Relaxed point defects in InSiTe3 (P-31m)

Each is one defect in a periodic cell, named by the atoms that it adds and removes. Nearby atoms may have rearranged, and its site needn't be the most stable one. Unless it was free, the lattice is the bulk crystal's, which may come from another functional.

One interstitial Se atom (In10SeSi10Te30, charge -2), loosely relaxed in r2SCAN+rVV10:
51
Lattice="-3.5382 -6.1283 7.2124 -10.6146 6.1283 0 -10.6146 -6.1283 -7.2124" pbc="T T T"
Si -10.586 -6.113 -5.888
Te -12.147 -3.999 -5.682
Te -18.57 -0.208 -5.68
Te -15.346 -2.115 -5.491
Se -10.129 -5.268 -3.703
Te -16.433 -8.106 -2.087
Te -20.016 -6.036 -2.107
Te -13.009 -10.227 -1.909
Te -16.468 -3.981 -1.929
Te -19.985 -2.106 -1.873
Te -13.064 -6.158 -1.846
Te -12.918 -2.102 -1.797
Te -5.872 -2.147 -1.795
Te -16.573 0.026 -1.774
Te -9.525 -0.035 -1.799
Te -12.983 2.03 -1.849
Si -10.556 -6.029 -1.382
Te -9.233 -3.774 -1.351
Si -17.66 -6.085 -1.263
Si -7.125 -0.096 -1.093
Si -14.157 -0.034 -1.082
In -21.202 -4.093 -0.09
In -14.182 -8.162 -0.019
In -14.175 -4.113 0.016
In -17.692 -2.069 0.049
In -3.519 -1.992 0.002
In -10.536 2.081 -0.006
In -7.001 -4.129 0.38
In -10.682 -2.051 0.377
Si -17.709 -6.165 1.047
Si -10.647 -6.205 0.989
Si -14.148 -0.025 1.231
Si -7.069 0.012 1.218
Te -11.833 -8.283 1.846
Te -4.649 0.066 1.819
Te -8.197 2.149 1.846
Te -15.349 -6.115 1.897
Te -18.871 -4.1 1.873
Te -15.334 -2.112 1.946
Te -11.804 3.989 1.859
Te -8.317 -6.28 1.995
Te -11.894 -4.231 1.993
Te -4.658 -4.054 2.042
Te -11.762 0.041 2.015
Te -8.209 -2.004 2.166
Te -5.884 -6.27 5.21
Te -9.491 -4.182 5.154
Te -13.017 -2.091 5.22
Si -14.155 -0.036 6.173
In -7.117 -4.076 6.832
In -10.531 -2.052 6.861

One interstitial Se atom (In10SeSi10Te30), relaxed in r2SCAN+rVV10:
51
Lattice="-3.5382 -6.1283 7.2124 -10.6146 6.1283 0 -10.6146 -6.1283 -7.2124" pbc="T T T"
Si -11.023 -6.093 -5.947
Te -15.31 -2.068 -5.508
Te -12.245 -3.951 -5.439
Te -17.927 -0.385 -5.356
Se -9.458 -5.315 -4.567
Te -16.406 -8.159 -2.02
Te -20.003 -6.049 -2.039
Te -16.45 -3.998 -1.99
Te -13.005 -6.144 -1.858
Te -5.949 -2.144 -1.877
Te -20.035 -2.029 -1.892
Te -12.961 -2.051 -1.83
Te -9.588 -0.048 -1.798
Te -16.562 0.058 -1.824
Te -12.981 2.075 -1.842
Te -12.912 -10.234 -1.714
Te -9.521 -3.93 -1.597
Si -17.619 -6.096 -1.264
Si -7.169 -0.08 -1.146
Si -14.159 0.015 -1.077
Si -10.633 -6.12 -1.048
In -17.636 -2.025 -0.055
In -14.158 -4.082 -0.014
In -3.628 -2.063 0.021
In -14.155 -8.199 0.065
In -21.014 -4.115 0.071
In -10.63 2.025 0.086
In -7.112 -4.104 0.153
In -10.708 -2.049 0.275
Si -17.621 -6.107 1.047
Si -14.167 0.022 1.232
Si -7.116 -0.017 1.164
Si -10.648 -6.196 1.252
Te -4.708 0.046 1.808
Te -8.213 2.126 1.827
Te -15.268 -6.116 1.887
Te -18.658 -3.979 1.886
Te -15.331 -2.071 1.923
Te -11.797 -8.326 1.952
Te -8.233 -6.213 1.958
Te -11.914 -4.154 2.037
Te -4.775 -4.051 1.989
Te -8.262 -2.072 2.028
Te -11.787 0.036 2.037
Te -11.939 3.965 1.97
Te -9.507 -4.181 5.123
Te -5.936 -6.193 5.267
Te -13.119 -2.083 5.307
Si -14.207 0.009 6.187
In -10.66 -2.136 6.807
In -7.163 -4.066 6.903

One interstitial Se atom (In10SeSi10Te30, charge +2), loosely relaxed in r2SCAN+rVV10:
51
Lattice="-3.5382 -6.1283 7.2124 -10.6146 6.1283 0 -10.6146 -6.1283 -7.2124" pbc="T T T"
Si -10.717 -6.082 -6.124
Te -11.875 -3.987 -5.404
Te -14.829 -2.484 -5.212
Te -17.478 -1.359 -5.241
Se -19.372 0.69 -5.247
Te -20.037 -5.899 -2.077
Te -13.006 -10.125 -1.975
Te -16.433 -8.14 -2.005
Te -13.009 -6.077 -1.883
Te -5.948 -2.066 -1.887
Te -20.024 -1.975 -1.856
Te -13.024 2.062 -1.912
Te -9.428 -3.951 -1.8
Te -12.95 -2.057 -1.849
Te -16.595 0.052 -1.784
Te -9.51 0.073 -1.838
Te -16.558 -4.003 -1.745
Si -17.701 -6.163 -1.138
Si -10.625 -6.033 -1.094
Si -14.173 -0.004 -1.1
Si -7.111 0.025 -1.121
In -21.363 -3.942 -0.088
In -14.15 -8.093 0.014
In -14.123 -4.049 0.03
In -3.581 -2.093 -0.041
In -17.692 -1.88 0.013
In -10.674 2.06 0.035
In -7.12 -4.006 0.127
In -10.638 -1.995 0.069
Si -17.663 -6.319 1.181
Si -10.638 -6.075 1.217
Si -14.211 0.013 1.21
Si -6.977 0.073 1.189
Te -4.571 -0.027 1.841
Te -11.816 -8.153 1.947
Te -15.285 -6.06 1.926
Te -4.743 -4.011 1.946
Te -15.396 -2.1 1.937
Te -11.794 0.029 1.943
Te -11.784 4.075 1.906
Te -8.241 -6.159 1.982
Te -19.377 -4.682 2.033
Te -11.812 -3.996 1.972
Te -8.264 -1.955 1.974
Te -8.292 2.074 2.055
Te -5.934 -6.201 5.195
Te -9.368 -4.118 5.158
Te -13.131 -2.106 5.199
Si -14.174 0.053 5.994
In -10.619 -1.936 6.403
In -6.992 -4.162 6.949

One interstitial Se atom (In10SeSi10Te30, charge +1, atomic moments summing to 0.6 μB), loosely relaxed in r2SCAN+rVV10:
51
Lattice="-3.5382 -6.1283 7.2124 -10.6146 6.1283 0 -10.6146 -6.1283 -7.2124" pbc="T T T"
Si -10.691 -6.052 -6.133
Te -11.91 -3.991 -5.426
Se -19.328 0.73 -5.259
Te -14.866 -2.32 -5.184
Te -17.566 -1.345 -5.153
Te -12.989 -10.115 -1.973
Te -16.478 -8.157 -1.99
Te -20.076 -5.955 -1.995
Te -13.014 -6.079 -1.905
Te -5.902 -2.088 -1.892
Te -20.032 -1.978 -1.887
Te -9.508 0.032 -1.878
Te -13.026 2.064 -1.887
Te -16.555 -4.023 -1.832
Te -9.444 -3.955 -1.842
Te -12.929 -2.045 -1.847
Te -16.605 -0.041 -1.777
Si -17.701 -6.148 -1.134
Si -10.626 -6.04 -1.124
Si -14.186 -0.009 -1.102
Si -7.122 -0.031 -1.122
In -21.3 -3.953 -0.051
In -14.158 -8.104 -0.02
In -7.1 -4.085 0.045
In -14.141 -4.044 -0.007
In -3.554 -2.066 0.018
In -10.652 2.033 0.01
In -17.759 -2.087 0.124
In -10.624 -2.009 0.076
Si -17.665 -6.168 1.189
Si -10.629 -6.053 1.186
Si -14.196 0.001 1.207
Si -7.042 -0.025 1.188
Te -11.823 -8.12 1.919
Te -15.257 -6.052 1.883
Te -8.236 -6.134 1.949
Te -19.035 -4.184 1.946
Te -4.745 -4.029 1.936
Te -15.363 -2.102 1.944
Te -8.249 -2.092 1.938
Te -11.785 0.036 1.936
Te -4.628 0.015 1.865
Te -11.738 4.092 1.903
Te -11.83 -3.997 1.954
Te -8.412 1.879 2.037
Te -5.945 -6.186 5.229
Te -9.417 -4.123 5.22
Te -13.115 -2.091 5.193
Si -14.169 0.065 5.985
In -10.668 -1.981 6.561
In -7.039 -4.135 7.004
